Relaxed structures: Sc3Ir3Ge2Si

In Sc3Ir3Ge2Si, one Ir atom in 9 was replaced by Cu, Pd or Pt. All runs used one cell of 27 atoms, in which the atoms and the lattice relaxed.

Sc3Ir3Ge2Si (P31m), relaxed in r2SCAN:
{"group": "P31m", "cell": {"a": 6.647, "c": 3.778}, "sites": [["Ge", "2b", "1/3", "2/3", 0.5003], ["Ir", "3c", 0, 0.2409, 0.4998], ["Sc", "3c", 0, 0.5849, 0.0001], ["Si", "1a", 0, 0, 0.9998]]}

Sc3Ir3Ge2Si (P31m), relaxed in PBEsol:
{"group": "P31m", "cell": {"a": 6.613, "c": 3.75}, "sites": [["Ge", "2b", "1/3", "2/3", 0.5003], ["Ir", "3c", 0, 0.2413, 0.4998], ["Sc", "3c", 0, 0.5845, 0.0001], ["Si", "1a", 0, 0, 0.9998]]}

Sc3Ir3Ge2Si (P31m), relaxed in HSE06:
{"group": "P31m", "cell": {"a": 6.638, "c": 3.767}, "sites": [["Ge", "2b", "1/3", "2/3", 0.4998], ["Ir", "3c", 0, 0.7598, 0.5001], ["Sc", "3c", 0, 0.415, 0], ["Si", "1a", 0, 0, 0.0001]]}

Cu substituting for Ir in Sc3Ir3Ge2Si (P31m), 1 in 9, relaxed in r2SCAN:
27
Lattice="-6.6577 0.0015 -3.762 3.3276 5.7665 -3.762 3.3315 -5.7704 -3.7644" pbc="T T T"
Ir -0.826 -1.365 -9.401
Ir 1.595 0.033 -9.401
Cu -0.794 1.376 -9.424
Sc -1.934 -3.391 -7.531
Sc 1.407 -2.436 -7.503
Si 0.043 -0.074 -7.5
Sc -2.724 -0.001 -7.511
Sc 3.904 -0.021 -7.531
Sc 1.363 2.358 -7.511
Sc -1.949 3.376 -7.544
Si -3.303 5.721 -7.547
Ge -3.323 -1.935 -5.65
Ir -0.798 1.382 -5.736
Ge 3.337 1.91 -5.65
Ir 2.521 -4.367 -5.551
Ge -0.003 -3.853 -5.648
Ge 3.338 -1.924 -5.648
Ir -0.79 -1.403 -5.565
Ir 1.61 -0.017 -5.565
Ge -3.315 1.944 -5.64
Ge -0.026 3.842 -5.64
Sc 1.35 -2.338 -3.768
Sc -2.802 -0.001 -3.776
Si -0.062 0.107 -3.755
Sc 1.402 2.426 -3.776
Ir -0.815 -1.393 -1.954
Ir 1.614 0.01 -1.954

Cu substituting for Ir in Sc3Ir3Ge2Si (P31m), 1 in 9, relaxed in PBEsol:
27
Lattice="-6.6257 -0.0005 -3.7307 3.3132 5.7378 -3.7307 3.3139 -5.7399 -3.7334" pbc="T T T"
Ir -0.822 -1.366 -9.324
Ir 1.594 0.029 -9.324
Cu -0.795 1.377 -9.346
Sc -1.926 -3.377 -7.468
Sc 3.887 -0.021 -7.468
Sc -1.939 3.358 -7.48
Si -3.287 5.693 -7.476
Sc 1.397 -2.42 -7.442
Si 0.038 -0.067 -7.448
Sc -2.713 -0.003 -7.449
Sc 1.359 2.348 -7.449
Ir -0.796 1.378 -5.687
Ge -0.002 -3.833 -5.599
Ge -3.308 -1.927 -5.603
Ge 3.32 -1.915 -5.599
Ge -3.298 1.93 -5.593
Ge 3.322 1.901 -5.603
Ge -0.023 3.822 -5.593
Ir 2.506 -4.341 -5.506
Ir -0.788 -1.397 -5.526
Ir 1.604 -0.016 -5.526
Sc 1.345 -2.33 -3.736
Sc -2.786 -0.002 -3.743
Si -0.062 0.107 -3.724
Sc 1.395 2.412 -3.743
Ir -0.812 -1.389 -1.935
Ir 1.609 0.009 -1.935

Cu substituting for Ir in Sc3Ir3Ge2Si (P31m), 1 in 9, relaxed in HSE06:
27
Lattice="-6.6567 0.0089 -3.7422 3.3207 5.7693 -3.7422 3.3363 -5.7787 -3.7428" pbc="T T T"
Cu -0.804 1.392 -9.394
Ir -0.825 -1.372 -9.346
Ir 1.601 0.028 -9.346
Sc -1.927 -3.396 -7.487
Sc 1.41 -2.442 -7.462
Si 0.053 -0.092 -7.453
Sc -2.706 0.009 -7.48
Sc 3.904 -0.029 -7.487
Sc 1.345 2.348 -7.48
Sc -1.953 3.383 -7.515
Si -3.301 5.718 -7.511
Ir -0.795 1.377 -5.719
Ge 0.006 -3.856 -5.619
Ge -3.316 -1.915 -5.623
Ge 3.337 -1.933 -5.619
Ge 3.316 1.914 -5.623
Ge -3.308 1.951 -5.609
Ge -0.035 3.84 -5.609
Ir 2.526 -4.376 -5.499
Ir -0.783 -1.402 -5.512
Ir 1.606 -0.023 -5.512
Sc -2.804 0.008 -3.753
Sc 1.395 2.432 -3.753
Sc 1.344 -2.328 -3.738
Si -0.074 0.127 -3.73
Ir -0.819 -1.387 -1.959
Ir 1.611 0.016 -1.959

Pd substituting for Ir in Sc3Ir3Ge2Si (P31m), 1 in 9, relaxed in r2SCAN:
27
Lattice="-6.6395 0.0007 -3.8038 3.3191 5.7504 -3.8038 3.3205 -5.7513 -3.804" pbc="T T T"
Ir -0.796 -1.366 -9.513
Ir 1.581 0.006 -9.513
Pd -0.806 1.396 -9.528
Sc -1.917 -3.363 -7.614
Sc 1.41 -2.443 -7.583
Si 0.046 -0.079 -7.563
Sc -2.735 -0.002 -7.588
Sc 3.871 -0.021 -7.614
Sc 1.369 2.368 -7.588
Sc -1.94 3.36 -7.611
Ir -0.8 1.386 -5.783
Ge -0.007 -3.843 -5.696
Ge -3.311 -1.908 -5.703
Ge 3.332 -1.916 -5.696
Ge -3.315 1.932 -5.699
Ge 3.308 1.914 -5.703
Ge -0.016 3.837 -5.699
Ir 2.516 -4.357 -5.643
Ir -0.792 -1.396 -5.643
Ir 1.605 -0.012 -5.643
Sc 1.349 -2.337 -3.814
Sc -2.793 0.007 -3.808
Si -0.051 0.088 -3.809
Sc 1.39 2.422 -3.808
Ir -0.807 -1.384 -1.972
Ir 1.602 0.007 -1.972
Si 0.029 -0.049 -0.053

Pd substituting for Ir in Sc3Ir3Ge2Si (P31m), 1 in 9, relaxed in PBEsol:
27
Lattice="-6.6069 0.0004 -3.772 3.3031 5.722 -3.772 3.3041 -5.7229 -3.7725" pbc="T T T"
Ir -0.794 -1.366 -9.434
Ir 1.58 0.005 -9.434
Pd -0.803 1.39 -9.444
Sc -1.907 -3.346 -7.55
Sc 1.401 -2.427 -7.522
Si 0.041 -0.072 -7.511
Sc -2.725 -0.003 -7.527
Sc 3.851 -0.022 -7.55
Sc 1.365 2.359 -7.527
Sc -1.932 3.347 -7.546
Ge -3.296 -1.9 -5.656
Ir -0.797 1.38 -5.732
Ge -3.298 1.919 -5.654
Ge 3.294 1.905 -5.656
Ge -0.013 3.815 -5.654
Ir 2.502 -4.333 -5.597
Ge -0.004 -3.825 -5.648
Ge 3.315 -1.909 -5.648
Ir -0.79 -1.392 -5.601
Ir 1.6 -0.012 -5.601
Sc 1.345 -2.329 -3.782
Sc -2.778 0.005 -3.776
Si -0.051 0.088 -3.777
Sc 1.385 2.409 -3.776
Ir -0.803 -1.379 -1.951
Ir 1.596 0.006 -1.951
Si 0.025 -0.043 -0.041

Pd substituting for Ir in Sc3Ir3Ge2Si (P31m), 1 in 9, relaxed in HSE06:
27
Lattice="-6.6283 0.0002 -3.798 3.314 5.7404 -3.798 3.3135 -5.7392 -3.7966" pbc="T T T"
Ir -0.792 -1.354 -9.498
Ir 1.569 0.008 -9.498
Pd -0.804 1.393 -9.521
Sc -1.908 -3.357 -7.602
Sc 1.412 -2.445 -7.564
Sc -2.716 -0.002 -7.573
Sc 3.862 -0.026 -7.602
Sc 1.36 2.351 -7.573
Sc -1.935 3.352 -7.608
Si 0.055 -0.096 -7.532
Ir -0.799 1.384 -5.789
Ge -0.007 -3.836 -5.687
Ge -3.303 -1.906 -5.691
Ge 3.325 -1.912 -5.687
Ge -3.308 1.935 -5.688
Ge 3.302 1.907 -5.691
Ge -0.022 3.832 -5.688
Ir 2.511 -4.35 -5.618
Ir -0.79 -1.391 -5.609
Ir 1.599 -0.011 -5.609
Sc 1.34 -2.32 -3.804
Sc -2.797 0.011 -3.806
Si -0.065 0.113 -3.802
Sc 1.39 2.428 -3.806
Ir -0.806 -1.378 -1.991
Ir 1.596 0.009 -1.991
Si 0.034 -0.059 -0.07

Pt substituting for Ir in Sc3Ir3Ge2Si (P31m), 1 in 9, relaxed in r2SCAN:
27
Lattice="-6.6323 -0.0005 -3.8117 3.3166 5.7435 -3.8117 3.3156 -5.7428 -3.8115" pbc="T T T"
Ir -0.798 -1.366 -9.529
Ir 1.582 0.008 -9.529
Pt -0.808 1.4 -9.54
Sc -1.922 -3.356 -7.632
Sc 1.399 -2.423 -7.608
Si 0.031 -0.054 -7.581
Sc -2.742 -0.001 -7.609
Sc 3.867 -0.013 -7.632
Sc 1.372 2.374 -7.609
Sc -1.935 3.351 -7.622
Ir -0.799 1.384 -5.757
Ge -0.005 -3.835 -5.713
Ge -3.307 -1.9 -5.716
Ge 3.323 -1.913 -5.713
Ir -0.795 -1.393 -5.675
Ir 1.604 -0.008 -5.675
Ge -3.314 1.925 -5.713
Ge 3.298 1.914 -5.716
Ge -0.01 3.833 -5.713
Sc 1.361 -2.357 -3.823
Sc -2.78 0.005 -3.812
Si -0.03 0.052 -3.816
Sc 1.386 2.41 -3.812
Ir -0.801 -1.386 -1.954
Ir 1.601 0.001 -1.954
Ir -0.8 1.386 -1.874
Si 0.022 -0.037 -0.045

Pt substituting for Ir in Sc3Ir3Ge2Si (P31m), 1 in 9, relaxed in PBEsol:
27
Lattice="-6.5986 -0.0003 -3.782 3.2996 5.7144 -3.782 3.299 -5.7141 -3.7821" pbc="T T T"
Ir -0.795 -1.365 -9.456
Ir 1.579 0.006 -9.456
Pt -0.805 1.394 -9.464
Sc -1.911 -3.338 -7.571
Sc -2.731 0 -7.552
Sc 3.846 -0.014 -7.571
Sc 1.366 2.365 -7.552
Sc -1.926 3.335 -7.563
Sc 1.392 -2.412 -7.549
Si 0.031 -0.054 -7.53
Ge -0.003 -3.816 -5.666
Ge -3.29 -1.889 -5.673
Ge 3.307 -1.905 -5.666
Ir -0.796 1.378 -5.716
Ge -3.296 1.914 -5.671
Ge 3.281 1.905 -5.673
Ge -0.009 3.812 -5.671
Ir -0.792 -1.389 -5.632
Ir 1.599 -0.009 -5.632
Sc 1.355 -2.347 -3.792
Sc -2.767 0.006 -3.783
Si -0.032 0.056 -3.786
Sc 1.379 2.399 -3.783
Ir -0.798 -1.38 -1.937
Ir 1.594 0.001 -1.937
Ir -0.798 1.382 -1.856
Si 0.021 -0.036 -0.038

Pt substituting for Ir in Sc3Ir3Ge2Si (P31m), 1 in 9, relaxed in HSE06:
27
Lattice="-6.6226 -0.0007 -3.8023 3.3119 5.7349 -3.8023 3.3101 -5.7333 -3.8014" pbc="T T T"
Ir -0.795 -1.355 -9.507
Ir 1.571 0.01 -9.507
Pt -0.806 1.395 -9.521
Sc -1.914 -3.353 -7.612
Sc 1.402 -2.428 -7.582
Sc -2.725 0 -7.587
Sc 3.861 -0.018 -7.612
Sc 1.363 2.359 -7.587
Sc -1.932 3.346 -7.611
Si 0.042 -0.073 -7.548
Ir -0.797 1.381 -5.763
Ge -0.006 -3.83 -5.696
Ge -3.3 -1.899 -5.7
Ge 3.32 -1.91 -5.696
Ge -3.307 1.928 -5.697
Ge 3.295 1.908 -5.7
Ge -0.016 3.828 -5.697
Ir -0.792 -1.389 -5.639
Ir 1.599 -0.009 -5.639
Sc 1.351 -2.339 -3.81
Sc -2.784 0.009 -3.805
Si -0.045 0.078 -3.807
Sc 1.384 2.415 -3.805
Ir -0.8 -1.38 -1.969
Ir 1.596 0.003 -1.969
Ir -0.798 1.382 -1.853
Si 0.027 -0.047 -0.061
